Relaxed structures from a DFT study of interstitial H in amorphous In-Ga-Zn oxide (In:Ga:Zn = 1:4:1)

They can include metastable forms and reference structures, such as a clean host or a free molecule. Learned potentials proposed many of the starting structures, and made any amorphous part.

A periodic cell (Ga48HIn12O102Zn12, charge -1), relaxed in HSE06:
175
Lattice="12.8583 0 0 0 12.8583 0 0 0 12.8583" pbc="T T T"
O 0.758 7.389 0.037
O 2.599 10.912 0.023
Ga 11.89 8.123 0.17
Ga 6.106 10.213 0.17
In 1.735 12.802 0.224
Ga 9.657 2.425 0.273
Ga 6.469 6.762 0.373
O 1.549 2.068 0.632
Ga 3.353 5.241 0.605
O 7.436 11.493 0.627
O 5.949 1.23 0.691
O 11.22 1.582 0.745
O 8.132 5.892 0.705
O 11.018 6.433 0.701
Zn 11.66 12.391 0.846
O 6.705 8.567 0.928
O 4.074 3.549 1.028
Ga 4.94 12.516 1.271
Zn 7.044 4.349 1.523
In 12.619 2.706 1.736
O 8.644 2.868 1.739
O 5.052 10.665 1.663
Ga 8.987 11.406 1.652
O 3.341 0.496 1.765
O 2.036 8.87 1.799
O 0.494 12.373 1.865
Ga 2.878 2.501 2.007
O 5.952 6.056 2.022
O 11.811 8.727 2.023
O 2.987 5.894 2.332
Zn 7.045 1.542 2.359
Ga 11.345 5.948 2.429
Zn 3.589 9.744 2.4
O 10.575 12.041 2.512
O 1.424 3.63 2.598
O 11.144 4.131 2.625
O 8.877 9.724 2.59
Ga 0.638 8.141 2.702
O 0.218 6.339 2.952
In 6.849 8.772 2.973
O 8.226 12.78 3.008
O 6.49 3.223 3.06
Ga 4.57 6.477 3.124
O 5.64 0.059 3.152
Ga 9.472 3.521 3.234
Ga 10.376 8.854 3.19
O 10.144 7.014 3.431
Ga 0.35 0.138 3.526
O 4.683 8.323 3.497
O 11.982 1.521 3.587
Ga 1.64 5.244 3.581
Ga 10.009 0.483 3.708
O 3.738 2.463 3.735
In 3.749 0.216 3.996
Ga 6.928 11.99 4.08
O 3.398 10.782 4.154
Ga 5.204 3.513 4.258
O 0.66 8.857 4.344
O 1.814 0.689 4.445
O 9.517 2.109 4.417
O 8.639 4.649 4.359
O 6.35 10.267 4.393
O 4.723 5.275 4.513
Ga 8.768 6.405 4.519
O 7.299 7.505 4.555
Zn 1.569 10.494 4.724
O 12.846 11.744 4.881
O 0.948 4.037 5.02
O 2.264 6.358 5.048
O 10.658 9.343 5.042
Zn 12.082 2.811 5.076
Ga 4.67 9.604 5.055
O 10.02 12.354 5.322
Zn 2.045 2.411 5.438
Ga 11.259 11.014 5.443
O 4.6 0.484 5.922
H 0.949 4.486 5.887
O 7.27 12.425 5.865
O 11.013 4.071 6.007
O 5.559 3.126 6.119
Zn 9.25 3.236 6.091
In 1.16 7.824 6.086
O 9.176 7.048 6.235
In 3.94 6.074 6.299
O 12.108 6.979 6.346
O 4.565 8.158 6.326
O 0.194 1.839 6.543
Ga 10.653 8.058 6.494
O 1.661 9.862 6.559
Ga 3.991 2.092 6.705
O 4.579 10.686 6.713
In 7.231 7.532 6.803
Ga 5.665 12.184 6.796
Ga 8.88 12.707 6.774
In 0.354 12.724 6.985
Ga 11.699 5.3 7.13
O 5.908 5.951 7.079
O 11.769 11.262 7.218
Ga 6.427 4.18 7.343
O 8.235 4.307 7.33
O 9.257 1.492 7.456
O 0.545 4.771 7.638
Ga 2.866 10.755 7.556
O 2.231 12.447 7.713
O 2.072 7.239 7.855
O 3.554 4.82 7.989
O 6.588 9.162 8.011
O 9.052 11.296 7.966
Ga 4.78 8.716 8.113
O 10.594 8.756 8.187
In 0.425 2.789 8.435
O 4.401 1.898 8.529
O 10.62 5.93 8.465
Ga 10.672 10.555 8.502
O 6.323 12.373 8.482
Ga 1.95 5.47 8.661
O 7.748 6.625 8.831
Ga 8.991 5.162 8.902
O 3.334 9.576 8.894
O 11.337 3.23 8.969
O 0.343 0.742 9.12
Ga 9.863 2.159 9.057
O 5.882 4.078 9.212
In 7.454 10.705 9.235
Zn 5.881 6.008 9.344
Ga 3.968 3.5 9.398
O 4.632 7.409 9.448
Ga 5.248 0.609 9.569
O 2.012 3.555 9.603
Ga 1.978 8.242 9.564
Ga 2.07 12.809 9.645
O 3.909 12.256 9.727
O 8.788 3.488 9.793
O 0.202 8.754 9.829
In 11.363 7.411 9.852
O 2.034 6.436 10.231
O 11.074 10.917 10.222
O 1.546 11.119 10.176
O 10.533 0.921 10.336
O 8.378 9.272 10.431
Ga 8.031 7.503 10.474
Zn 7.135 3.253 10.704
Ga 12.382 0.99 10.83
Zn 11.501 4.002 10.822
O 12.248 5.768 10.824
O 9.333 6.221 10.787
O 7.935 12.039 10.772
O 6.183 1.455 10.876
Ga 12.815 10.53 10.853
In 3.677 10.757 11.116
O 2.173 0.96 11.206
O 0.03 2.691 11.25
O 3.897 3.115 11.245
O 6.505 6.959 11.34
Ga 4.578 7.781 11.292
O 2.811 8.69 11.341
Ga 9.536 12.669 11.42
O 5.358 9.493 11.46
Ga 1.932 2.857 11.585
Zn 9.815 9.945 11.555
Ga 0.967 6.042 11.677
O 10.709 8.297 11.656
O 12.669 12.445 11.942
Ga 6.9 0.152 12.148
O 10.192 3.945 12.281
O 5.255 11.978 12.275
O 8.614 1.106 12.391
O 6.585 3.823 12.457
O 1.874 4.663 12.476
O 12.84 9.795 12.542
Ga 5.161 2.711 12.564
Ga 9.622 5.683 12.553
O 4.41 6.56 12.69
O 10.03 11.451 12.787
Ga 1.719 9.182 12.85

A periodic cell (Ga48In12O102Zn12), relaxed in r2SCAN:
174
Lattice="12.8583 0 0 0 12.8583 0 0 0 12.8583" pbc="T T T"
O 2.618 10.901 0.009
In 1.65 12.738 0.047
Ga 11.907 8.098 0.131
Ga 6.097 10.217 0.146
Ga 9.601 2.454 0.29
O 1.416 2.052 0.375
Ga 6.446 6.733 0.369
Ga 3.353 5.208 0.587
O 7.409 11.506 0.618
O 5.94 1.224 0.677
O 8.12 5.894 0.715
O 11.018 6.431 0.685
O 11.146 1.573 0.764
Zn 11.622 12.412 0.826
O 6.655 8.557 0.896
O 4.046 3.475 0.982
Ga 4.923 12.535 1.254
Ga 2.762 2.346 1.624
Zn 7.018 4.358 1.577
Ga 8.972 11.414 1.645
O 5.039 10.692 1.653
O 3.322 0.549 1.792
In 12.59 2.614 1.771
O 8.584 2.899 1.767
O 2.037 8.859 1.78
O 0.485 12.531 1.805
O 5.908 6.033 2.024
O 11.803 8.755 1.964
Zn 7.056 1.539 2.344
O 2.98 5.744 2.36
Ga 11.349 5.934 2.413
Zn 3.595 9.723 2.353
O 10.573 12.04 2.509
O 11.16 4.107 2.632
O 8.866 9.72 2.55
O 1.56 3.159 2.745
Ga 0.612 8.162 2.671
O 0.243 6.338 2.852
In 6.855 8.77 2.939
O 6.232 3.145 2.969
O 8.21 12.793 2.984
O 5.595 0.085 3.17
Ga 4.532 6.463 3.151
Ga 10.377 8.857 3.155
Ga 9.469 3.54 3.261
O 10.169 7.011 3.421
Ga 0.365 0.159 3.513
O 4.665 8.322 3.459
Ga 10.039 0.514 3.708
O 11.945 1.508 3.655
Ga 1.627 5.345 3.681
In 3.732 0.055 4.053
O 3.378 10.742 4.144
Ga 6.919 11.993 4.055
O 8.456 4.693 4.193
O 0.559 8.863 4.321
O 1.853 0.7 4.448
O 9.425 2.112 4.419
Ga 5.396 3.642 4.436
O 6.323 10.275 4.366
Ga 8.76 6.412 4.488
O 7.303 7.537 4.535
O 4.84 5.356 4.594
Zn 1.542 10.446 4.697
Zn 1.885 2.648 4.82
O 0.011 11.738 4.824
O 3.828 2.621 4.942
O 0.866 4.254 4.937
O 2.424 6.574 4.918
Zn 12.178 2.997 5.043
O 10.622 9.354 5.008
Ga 4.679 9.542 5.025
O 10.052 12.377 5.315
Ga 11.273 11.008 5.4
O 10.942 4.12 5.922
O 7.292 12.363 5.85
O 4.635 0.296 5.966
In 1.156 7.798 6.057
O 6.058 3.062 6.165
Zn 9.291 3.12 6.16
O 9.175 7.031 6.209
O 12.111 6.982 6.277
O 4.743 8.13 6.318
In 3.939 6.13 6.352
O 0.344 1.962 6.481
Ga 4.561 2.008 6.545
Ga 10.647 8.055 6.454
O 1.691 9.804 6.52
O 4.569 10.593 6.722
In 7.22 7.551 6.777
Ga 5.745 11.997 6.822
Ga 8.894 12.681 6.759
In 0.345 12.821 6.871
Ga 11.715 5.304 7.052
O 5.936 5.932 7.13
O 11.818 11.277 7.163
O 8.399 4.362 7.35
O 9.197 1.484 7.446
Ga 6.609 4.248 7.448
Ga 2.838 10.743 7.539
O 2.219 12.445 7.621
O 3.53 4.671 7.839
O 0.445 4.806 7.803
O 2.21 7.158 7.769
O 6.635 9.216 8.019
O 9.081 11.3 7.973
Ga 4.831 8.769 8.102
O 10.627 8.767 8.144
O 4.408 1.896 8.376
In 0.344 2.809 8.449
O 10.659 5.973 8.42
Ga 10.719 10.567 8.449
O 6.383 12.381 8.475
Ga 1.97 5.401 8.611
O 7.779 6.658 8.831
O 11.216 3.247 8.895
Ga 9.069 5.199 8.94
O 3.334 9.565 8.875
O 0.295 0.701 9.024
Ga 9.776 2.155 9.061
O 5.898 4.09 9.237
Ga 4.001 3.488 9.324
In 7.497 10.699 9.276
Zn 5.923 6.037 9.38
O 4.637 7.421 9.42
Ga 5.25 0.607 9.511
O 2.057 3.514 9.54
Ga 2.08 8.166 9.518
Ga 2.06 12.806 9.528
O 3.921 12.238 9.609
O 0.295 8.704 9.74
O 8.754 3.503 9.822
In 11.424 7.398 9.786
O 2.083 6.375 10.189
O 11.139 10.88 10.176
O 1.574 11.132 10.161
O 10.475 0.893 10.295
Ga 8.062 7.515 10.483
O 8.408 9.282 10.495
Ga 12.326 0.949 10.724
Zn 7.139 3.3 10.75
Ga 0.004 10.409 10.742
O 6.145 1.476 10.844
Zn 11.446 4.006 10.766
O 12.246 5.747 10.825
O 9.339 6.196 10.784
O 7.91 12.07 10.779
O 0.01 2.68 10.998
O 2.207 0.944 11.081
In 3.683 10.766 11.061
O 3.91 3.107 11.178
O 6.507 6.949 11.325
Ga 4.606 7.781 11.281
O 2.842 8.67 11.319
Ga 1.914 2.847 11.429
O 5.384 9.508 11.412
Ga 9.504 12.693 11.445
Zn 9.898 9.953 11.542
Ga 0.984 6.013 11.639
O 10.76 8.285 11.589
O 12.613 12.475 11.91
Ga 6.866 0.158 12.128
O 5.211 11.996 12.245
O 10.197 3.94 12.285
O 8.569 1.134 12.397
Ga 5.169 2.688 12.498
O 6.568 3.841 12.485
O 1.868 4.625 12.459
O 0.014 9.791 12.48
Ga 9.613 5.677 12.559
O 4.402 6.541 12.683
Ga 1.74 9.151 12.817
O 10.024 11.458 12.776
O 0.785 7.375 12.852
